Relaxed structures from a DFT study of the reaction In(CH3)3(g) + H* → In(CH3)2* + CH4(g) (exchange with a surface group; the molecule's C atom bonds to the surface group's H atom, and the rest of the molecule stays on the surface) at a surface N adatom on H-covered AlN(0001)-2×2 with N adatoms

They can include metastable forms and reference structures, such as a clean host or a free molecule. Learned potentials proposed many of the starting structures, and made any amorphous part.

A slab (Al48B3C3F9H24InN51), relaxed in r2SCAN+rVV10 with the first 45 atoms held:
139
Lattice="10.7519 0 0 -5.3759 9.3114 0 0 0 27.5" pbc="T T F"
F 3.006 1.156 6
F 8.248 2.026 6
F -0.502 3.026 6
F -2.37 4.259 6
F 2.872 5.129 6
F 4.874 6.13 6
F 3.006 7.363 6
F -2.504 8.233 6
F -0.502 9.234 6
B 3.584 0 6.457
B -1.792 3.104 6.457
B 3.584 6.208 6.457
H 8.96 0 6.987
H 0.896 1.552 6.987
H 6.272 1.552 6.987
H 3.584 3.104 6.987
H 0.896 4.656 6.987
H 6.272 4.656 6.987
H -1.792 6.208 6.987
H -4.48 7.76 6.987
H 0.896 7.76 6.987
N 3.584 0 7.997
N 8.96 0 7.997
N 0.896 1.552 7.997
N 6.272 1.552 7.997
N -1.792 3.104 7.997
N 3.584 3.104 7.997
N 0.896 4.656 7.997
N 6.272 4.656 7.997
N -1.792 6.208 7.997
N 3.584 6.208 7.997
N -4.48 7.76 7.997
N 0.896 7.76 7.997
Al 1.792 0 8.585
Al 7.168 0 8.585
Al -0.896 1.552 8.585
Al 4.48 1.552 8.585
Al 1.792 3.104 8.585
Al 7.168 3.104 8.585
Al -0.896 4.656 8.585
Al 4.48 4.656 8.585
Al -3.584 6.208 8.585
Al 1.792 6.208 8.585
Al -0.896 7.76 8.585
Al 4.48 7.76 8.585
N 7.171 0.006 10.468
N 9.852 1.546 10.473
N 4.483 1.559 10.462
N 1.796 3.11 10.466
N 7.164 3.097 10.473
N 4.477 4.649 10.473
N -0.893 4.662 10.462
N -3.58 6.214 10.466
N 1.788 6.201 10.475
N -0.899 7.753 10.476
N 4.484 7.766 10.462
N -3.588 9.305 10.473
Al 3.589 0.013 11.083
Al 0.895 1.55 11.067
Al 6.257 1.555 11.103
Al -1.785 3.115 11.085
Al 3.592 3.092 11.105
Al 0.881 4.655 11.102
Al 6.271 4.654 11.067
Al -1.785 6.194 11.103
Al 3.592 6.219 11.083
Al 0.895 7.758 11.069
Al 6.258 7.761 11.105
Al 3.595 9.3 11.102
N 0.897 1.554 12.918
N 6.273 4.658 12.918
N 0.897 7.762 12.926
N 3.596 0.026 12.979
N 6.246 1.554 12.99
N -1.778 3.127 12.982
N 3.596 3.082 12.992
N 0.87 4.653 12.99
N -1.782 6.184 12.99
N 3.6 6.231 12.979
N 6.247 7.759 12.992
N 3.599 9.29 12.99
Al 1.786 0.013 13.545
Al -0.881 1.555 13.545
Al 7.164 3.118 13.545
Al 4.495 4.657 13.545
Al 1.793 6.211 13.533
Al -0.893 7.762 13.533
Al 1.791 9.31 13.538
Al 1.786 3.091 13.551
Al 7.16 6.196 13.551
Al 4.479 1.552 13.718
Al -0.897 4.654 13.718
Al 4.481 7.759 13.718
N 1.776 0.031 15.387
N -0.86 1.555 15.387
N 1.776 3.073 15.392
N 7.153 3.136 15.387
N 4.515 4.657 15.387
N 1.781 6.231 15.38
N 7.15 6.178 15.392
N -0.87 7.762 15.38
N 1.78 9.29 15.384
N 4.482 1.552 15.83
N -0.894 4.658 15.829
N 4.48 7.761 15.83
Al 0.896 7.76 15.909
Al 0.896 1.552 16.023
Al 6.272 4.656 16.023
Al 8.874 0.164 16.158
Al 6.457 1.56 16.158
Al 8.868 2.944 16.155
Al 3.492 3.267 16.155
Al 1.081 4.652 16.158
Al 3.498 6.047 16.158
Al -1.888 6.366 16.158
Al -4.292 7.762 16.155
Al -1.888 9.156 16.158
N 8.063 1.55 17.334
N 2.687 4.662 17.334
N -2.681 7.762 17.334
H 0.892 7.761 17.544
H 0.894 1.546 17.65
H 6.268 4.651 17.651
H 8.065 1.554 18.347
H 2.689 4.66 18.347
H -2.684 7.762 18.347
H 0.359 5.02 19.241
H -1.176 5.912 19.215
H 3.526 6.86 19.237
H 4.205 0.264 19.253
H 5.745 1.146 19.297
H 3.516 8.635 19.252
In 0.899 7.737 19.506
C 5.186 0.314 19.733
C -0.195 5.847 19.694
C 3.082 7.741 19.708
H -0.363 5.591 20.742
H 5.02 0.551 20.786
H 3.381 7.733 20.758

A slab (Al48B3C3F9H24InN51), relaxed in r2SCAN+rVV10 with the first 45 atoms held:
139
Lattice="10.7519 0 0 -5.3759 9.3114 0 0 0 27.5" pbc="T T F"
F 3.006 1.156 6
F 8.248 2.026 6
F -0.502 3.026 6
F -2.37 4.259 6
F 2.872 5.129 6
F 4.874 6.13 6
F 3.006 7.363 6
F -2.504 8.233 6
F -0.502 9.234 6
B 3.584 0 6.457
B -1.792 3.104 6.457
B 3.584 6.208 6.457
H 8.96 0 6.987
H 0.896 1.552 6.987
H 6.272 1.552 6.987
H 3.584 3.104 6.987
H 0.896 4.656 6.987
H 6.272 4.656 6.987
H -1.792 6.208 6.987
H -4.48 7.76 6.987
H 0.896 7.76 6.987
N 3.584 0 7.997
N 8.96 0 7.997
N 0.896 1.552 7.997
N 6.272 1.552 7.997
N -1.792 3.104 7.997
N 3.584 3.104 7.997
N 0.896 4.656 7.997
N 6.272 4.656 7.997
N -1.792 6.208 7.997
N 3.584 6.208 7.997
N -4.48 7.76 7.997
N 0.896 7.76 7.997
Al 1.792 0 8.585
Al 7.168 0 8.585
Al -0.896 1.552 8.585
Al 4.48 1.552 8.585
Al 1.792 3.104 8.585
Al 7.168 3.104 8.585
Al -0.896 4.656 8.585
Al 4.48 4.656 8.585
Al -3.584 6.208 8.585
Al 1.792 6.208 8.585
Al -0.896 7.76 8.585
Al 4.48 7.76 8.585
N 7.172 0.006 10.466
N 9.853 1.545 10.473
N 4.483 1.558 10.462
N 1.795 3.11 10.466
N 7.164 3.097 10.475
N 4.476 4.649 10.475
N -0.892 4.663 10.462
N -3.58 6.214 10.468
N 1.788 6.2 10.473
N -0.899 7.753 10.473
N 4.483 7.767 10.462
N -3.588 9.305 10.473
Al 3.59 0.011 11.085
Al 0.895 1.551 11.067
Al 6.256 1.551 11.102
Al -1.783 3.115 11.083
Al 3.591 3.09 11.103
Al 0.882 4.657 11.104
Al 6.271 4.654 11.068
Al -1.781 6.196 11.102
Al 3.589 6.22 11.084
Al 0.895 7.758 11.066
Al 6.256 7.763 11.102
Al 3.592 9.3 11.104
N 0.897 1.554 12.919
N 6.273 4.658 12.924
N 0.897 7.762 12.917
N 3.597 0.024 12.981
N 6.245 1.549 12.989
N -1.775 3.127 12.978
N 3.594 3.08 12.99
N 0.871 4.655 12.992
N -1.777 6.186 12.989
N 3.596 6.233 12.98
N 6.245 7.763 12.989
N 3.596 9.29 12.992
Al 1.787 0.014 13.546
Al -0.882 1.553 13.545
Al 7.169 3.107 13.53
Al 4.483 4.658 13.533
Al 1.785 6.22 13.545
Al 7.166 6.206 13.536
Al -0.882 7.764 13.544
Al 1.784 3.092 13.553
Al 1.786 9.298 13.55
Al 4.478 1.55 13.719
Al -0.895 4.655 13.718
Al 4.479 7.76 13.718
N 1.776 0.032 15.388
N -0.862 1.554 15.388
N 1.774 3.074 15.394
N 7.157 3.127 15.376
N 4.508 4.657 15.381
N 1.774 6.239 15.386
N 7.155 6.188 15.38
N -0.861 7.763 15.386
N 1.776 9.281 15.391
N 4.481 1.554 15.827
N -0.897 4.658 15.832
N 4.48 7.76 15.828
Al 6.275 4.656 15.907
Al 0.895 1.551 16.025
Al 0.896 7.759 16.023
Al 8.867 0.165 16.156
Al 6.458 1.548 16.154
Al 8.872 2.943 16.158
Al 3.488 3.263 16.161
Al 1.084 4.658 16.157
Al 3.487 6.052 16.155
Al -1.88 6.373 16.154
Al -4.295 7.766 16.159
Al -1.885 9.151 16.154
N 8.058 1.563 17.334
N 2.696 4.661 17.335
N -2.69 7.752 17.335
H 6.303 4.656 17.541
H 0.89 7.752 17.649
H 0.894 1.545 17.652
H 8.055 1.564 18.348
H 2.704 4.665 18.348
H -2.687 7.751 18.348
H 5.056 2.217 18.72
H 4.59 6.797 18.765
H -1.876 4.883 18.937
In 6.178 4.639 19.496
C 5.003 2.791 19.652
C 5.148 6.567 19.68
C -2.411 4.544 19.831
H 3.95 2.986 19.862
H 5.844 7.388 19.861
H 8.674 3.53 20.056
H 5.395 2.148 20.443
H 4.423 6.549 20.496
H -2.106 5.193 20.653

A slab (Al48B3C2F9H20InN51), relaxed in r2SCAN+rVV10 with the first 45 atoms held:
134
Lattice="10.7519 0 0 -5.3759 9.3114 0 0 0 27.5" pbc="T T F"
F 3.006 1.156 6
F 8.248 2.026 6
F -0.502 3.026 6
F -2.37 4.259 6
F 2.872 5.129 6
F 4.874 6.13 6
F 3.006 7.363 6
F -2.504 8.233 6
F -0.502 9.234 6
B 3.584 0 6.457
B -1.792 3.104 6.457
B 3.584 6.208 6.457
H 8.96 0 6.987
H 0.896 1.552 6.987
H 6.272 1.552 6.987
H 3.584 3.104 6.987
H 0.896 4.656 6.987
H 6.272 4.656 6.987
H -1.792 6.208 6.987
H -4.48 7.76 6.987
H 0.896 7.76 6.987
N 3.584 0 7.997
N 8.96 0 7.997
N 0.896 1.552 7.997
N 6.272 1.552 7.997
N -1.792 3.104 7.997
N 3.584 3.104 7.997
N 0.896 4.656 7.997
N 6.272 4.656 7.997
N -1.792 6.208 7.997
N 3.584 6.208 7.997
N -4.48 7.76 7.997
N 0.896 7.76 7.997
Al 1.792 0 8.585
Al 7.168 0 8.585
Al -0.896 1.552 8.585
Al 4.48 1.552 8.585
Al 1.792 3.104 8.585
Al 7.168 3.104 8.585
Al -0.896 4.656 8.585
Al 4.48 4.656 8.585
Al -3.584 6.208 8.585
Al 1.792 6.208 8.585
Al -0.896 7.76 8.585
Al 4.48 7.76 8.585
N 7.171 0.009 10.466
N 9.852 1.545 10.474
N 4.484 1.558 10.464
N 1.797 3.108 10.465
N 7.163 3.095 10.475
N 4.478 4.647 10.471
N -0.894 4.663 10.462
N -3.58 6.214 10.467
N 1.788 6.202 10.476
N -0.902 7.754 10.473
N 4.484 7.769 10.462
N -3.586 9.304 10.475
Al 3.591 0.013 11.09
Al 0.895 1.549 11.066
Al 6.256 1.553 11.109
Al -1.786 3.115 11.084
Al 3.593 3.092 11.103
Al 0.88 4.652 11.098
Al 6.272 4.654 11.067
Al -1.783 6.198 11.105
Al 3.596 6.218 11.078
Al 0.893 7.763 11.062
Al 6.258 7.762 11.104
Al 3.591 9.3 11.105
N 0.897 1.552 12.918
N 6.276 4.657 12.918
N 0.892 7.771 12.912
N 3.599 0.026 12.991
N 6.244 1.552 13.002
N -1.779 3.127 12.981
N 3.596 3.082 12.99
N 0.869 4.647 12.981
N -1.777 6.191 12.996
N 3.606 6.228 12.97
N 6.247 7.759 12.991
N 3.591 9.29 12.996
Al 1.787 0.012 13.546
Al -0.882 1.555 13.543
Al 1.789 3.088 13.55
Al 7.165 3.117 13.546
Al 4.496 4.653 13.544
Al 1.788 6.22 13.498
Al 7.161 6.196 13.549
Al -0.882 7.766 13.552
Al 1.782 9.302 13.558
Al 4.475 1.559 13.73
Al -0.896 4.655 13.712
Al 4.479 7.759 13.712
N 1.773 6.246 15.32
N 1.776 0.027 15.389
N -0.862 1.553 15.385
N 1.777 3.06 15.392
N 7.157 3.134 15.388
N 4.527 4.65 15.387
N 7.153 6.178 15.391
N -0.854 7.767 15.408
N 1.767 9.279 15.413
N -0.892 4.66 15.817
N 4.477 7.76 15.817
N 4.475 1.564 15.862
Al 0.894 1.546 16.023
Al 6.278 4.654 16.023
Al 0.913 7.732 15.978
Al 8.873 2.946 16.147
Al 1.097 4.662 16.106
Al 3.482 6.038 16.107
Al -4.297 7.758 16.148
Al 8.873 0.162 16.152
Al 6.453 1.564 16.161
Al 3.466 3.312 16.201
Al -1.885 6.366 16.152
Al -1.889 9.162 16.161
N 8.068 1.552 17.341
N 2.643 4.739 17.313
N -2.685 7.759 17.342
H 1.032 7.515 17.649
H 0.883 1.522 17.653
H 6.298 4.648 17.653
H 8.085 1.572 18.354
H -2.71 7.756 18.355
In 2.017 5.811 19.042
H -0.695 5.687 19.31
H 3.49 8.09 19.303
H -0.018 4.046 19.407
H 4.559 6.678 19.456
C 0.103 5.078 19.74
C 3.599 7.103 19.756
H 0.012 5.113 20.825
H 3.587 7.222 20.839
